Relaxed structures from a DFT study of the reaction Mg (adatom) + Al (top layer) → Mg (top layer) + Al (adatom) (an adatom's exchange into the top layer) on clean AlAs(110)

They can include metastable forms and reference structures, such as a clean host or a free molecule. Learned potentials proposed many of the starting structures, and made any amorphous part.

A slab (Al30As30H12Mg), relaxed in r2SCAN+rVV10 with the first 24 atoms held:
73
Lattice="12.0183 0 0 0 11.331 0 0 0 22.5" pbc="T T F"
H 0 0.912 6
H 4.006 0.912 6
H 8.012 0.912 6
H 2.003 3.366 6.041
H 6.009 3.366 6.041
H 10.015 3.366 6.041
H 0 6.578 6
H 4.006 6.578 6
H 8.012 6.578 6
H 2.003 9.031 6.041
H 6.009 9.031 6.041
H 10.015 9.031 6.041
Al 0 0 7.29
Al 4.006 0 7.29
Al 8.012 0 7.29
As 2.003 4.249 7.29
As 6.009 4.249 7.29
As 10.015 4.249 7.29
Al 0 5.665 7.29
Al 4.006 5.665 7.29
Al 8.012 5.665 7.29
As 2.003 9.915 7.29
As 6.009 9.915 7.29
As 10.015 9.915 7.29
Al 2.003 8.388 9.211
As 8.012 1.335 9.323
As 4.02 1.357 9.317
As 12.005 1.357 9.317
Al 2.003 2.75 9.266
Al 6.02 2.765 9.269
Al 10.005 2.766 9.269
As 4.015 6.997 9.326
As 8.012 7.009 9.322
As 12.009 6.998 9.325
Al 6.007 8.424 9.266
Al 10.018 8.424 9.267
As 2.003 9.929 11.123
As 6.019 4.122 11.326
As 10.006 4.122 11.326
As 2.003 4.162 11.29
Al 4.016 5.542 11.297
Al 12.009 5.543 11.296
Al 8.012 5.56 11.284
As 6.001 9.811 11.309
As 10.024 9.811 11.309
Al 8.012 11.224 11.291
Al 4.035 11.294 11.316
Al 11.989 11.294 11.315
Al 2.002 8.57 13.084
As 8.011 1.303 13.292
As 0.024 7.031 13.276
As 3.981 7.032 13.276
As 8.012 6.993 13.282
As 3.952 1.35 13.366
As 0.054 1.35 13.366
Al 6.007 2.75 13.423
Al 10.015 2.749 13.423
Al 2.003 2.943 13.444
Al 6.019 8.444 13.391
Al 10.004 8.444 13.392
Al 4.09 4.857 14.496
Al 11.933 4.861 14.501
Al 8.011 5.11 14.801
Al 4.083 10.713 14.761
Al 11.94 10.714 14.762
Al 8.012 10.781 14.828
Mg 2.004 6.88 15.301
As 2.002 9.575 15.384
As 6.05 3.968 15.562
As 9.972 3.967 15.561
As 6.04 9.597 15.567
As 9.983 9.597 15.567
As 2.002 4.247 15.678

A slab (Al30As30H12Mg), relaxed in r2SCAN+rVV10 with the first 24 atoms held:
73
Lattice="12.0183 0 0 0 11.331 0 0 0 22.5" pbc="T T F"
H 0 0.912 6
H 4.006 0.912 6
H 8.012 0.912 6
H 2.003 3.366 6.041
H 6.009 3.366 6.041
H 10.015 3.366 6.041
H 0 6.578 6
H 4.006 6.578 6
H 8.012 6.578 6
H 2.003 9.031 6.041
H 6.009 9.031 6.041
H 10.015 9.031 6.041
Al 0 0 7.29
Al 4.006 0 7.29
Al 8.012 0 7.29
As 2.003 4.249 7.29
As 6.009 4.249 7.29
As 10.015 4.249 7.29
Al 0 5.665 7.29
Al 4.006 5.665 7.29
Al 8.012 5.665 7.29
As 2.003 9.915 7.29
As 6.009 9.915 7.29
As 10.015 9.915 7.29
As 8.017 1.345 9.319
As 12.015 1.343 9.321
As 4.006 1.362 9.301
Al 1.994 2.767 9.272
Al 6.018 2.766 9.272
Al 10.017 2.765 9.273
As 4.007 7.006 9.313
As 8.016 7.01 9.323
As 12.016 7.011 9.323
Al 2.006 8.418 9.257
Al 6.006 8.418 9.259
Al 10.016 8.424 9.266
As 10.016 4.146 11.316
As 1.991 4.162 11.298
As 6.022 4.161 11.298
Al 4.006 5.57 11.285
Al 8.018 5.588 11.304
Al 12.014 5.589 11.303
As 2.008 9.832 11.281
As 6.007 9.834 11.281
As 10.017 9.813 11.309
Al 8.019 11.249 11.292
Al 12.015 11.247 11.295
Al 4.006 11.269 11.264
As 4.005 1.458 13.212
As 0.023 1.348 13.305
As 7.991 1.35 13.303
As 4.006 6.926 13.297
As 0.013 7.015 13.326
As 8.001 7.017 13.327
Al 2.055 8.392 13.292
Al 5.957 8.394 13.291
Al 10.015 2.763 13.397
Al 1.995 2.861 13.42
Al 6.016 2.86 13.418
Al 10.015 8.416 13.369
Al 4.009 10.986 14.744
Al 0.03 5.144 14.887
Al 7.99 5.14 14.879
Al 8.064 10.846 14.855
Al 11.974 10.844 14.857
Al 4.011 5.487 15.393
As 2.063 9.733 15.427
As 5.955 9.734 15.424
As 10.018 4.001 15.51
As 10.017 9.622 15.547
As 2.012 4.011 15.554
As 6.005 4.012 15.551
Mg 4.013 7.975 16.399

A slab (Al30As30H12Mg), relaxed in r2SCAN+rVV10 with the first 24 atoms held:
73
Lattice="12.0183 0 0 0 11.331 0 0 0 22.5" pbc="T T F"
H 0 0.912 6
H 4.006 0.912 6
H 8.012 0.912 6
H 2.003 3.366 6.041
H 6.009 3.366 6.041
H 10.015 3.366 6.041
H 0 6.578 6
H 4.006 6.578 6
H 8.012 6.578 6
H 2.003 9.031 6.041
H 6.009 9.031 6.041
H 10.015 9.031 6.041
Al 0 0 7.29
Al 4.006 0 7.29
Al 8.012 0 7.29
As 2.003 4.249 7.29
As 6.009 4.249 7.29
As 10.015 4.249 7.29
Al 0 5.665 7.29
Al 4.006 5.665 7.29
Al 8.012 5.665 7.29
As 2.003 9.915 7.29
As 6.009 9.915 7.29
As 10.015 9.915 7.29
Al 10.019 8.418 9.248
As 0.013 1.34 9.325
As 3.999 1.333 9.325
As 8.006 1.365 9.298
Al 10.028 2.749 9.261
Al 2.011 2.763 9.271
Al 5.987 2.761 9.266
As 0.008 7.014 9.318
As 3.997 7.013 9.323
As 8.014 7.01 9.312
Al 2.005 8.443 9.287
Al 6.005 8.425 9.269
Al 8.023 5.513 11.232
As 10.017 9.863 11.246
As 1.997 4.128 11.322
As 10.038 4.119 11.3
As 5.988 4.162 11.29
Al 0.003 5.563 11.275
Al 3.987 5.589 11.302
As 2.015 9.826 11.342
As 6 9.859 11.284
Al 0.022 11.26 11.315
Al 8.004 11.282 11.266
Al 3.996 11.302 11.354
As 7.991 1.459 13.231
As 8.017 6.948 13.201
Al 9.994 8.392 13.206
As 4.002 7.036 13.31
As 12.008 6.996 13.27
Al 6.046 8.404 13.272
As 4.042 1.345 13.37
As 12.009 1.297 13.376
Al 2.035 2.739 13.412
Al 10.036 2.815 13.432
Al 5.962 2.861 13.409
Al 1.975 8.438 13.425
Al 7.999 10.955 14.726
Al 4.025 5.185 14.878
Al 12.017 5.172 14.868
Al 0.101 10.73 14.903
Mg 3.903 10.83 15.129
Al 8.05 5.447 15.224
As 9.924 9.693 15.364
As 2.011 4.022 15.514
As 10.028 4.03 15.549
As 6.034 4.072 15.543
As 6.206 9.58 15.479
As 1.875 9.412 15.672
Al 8.076 7.94 15.963
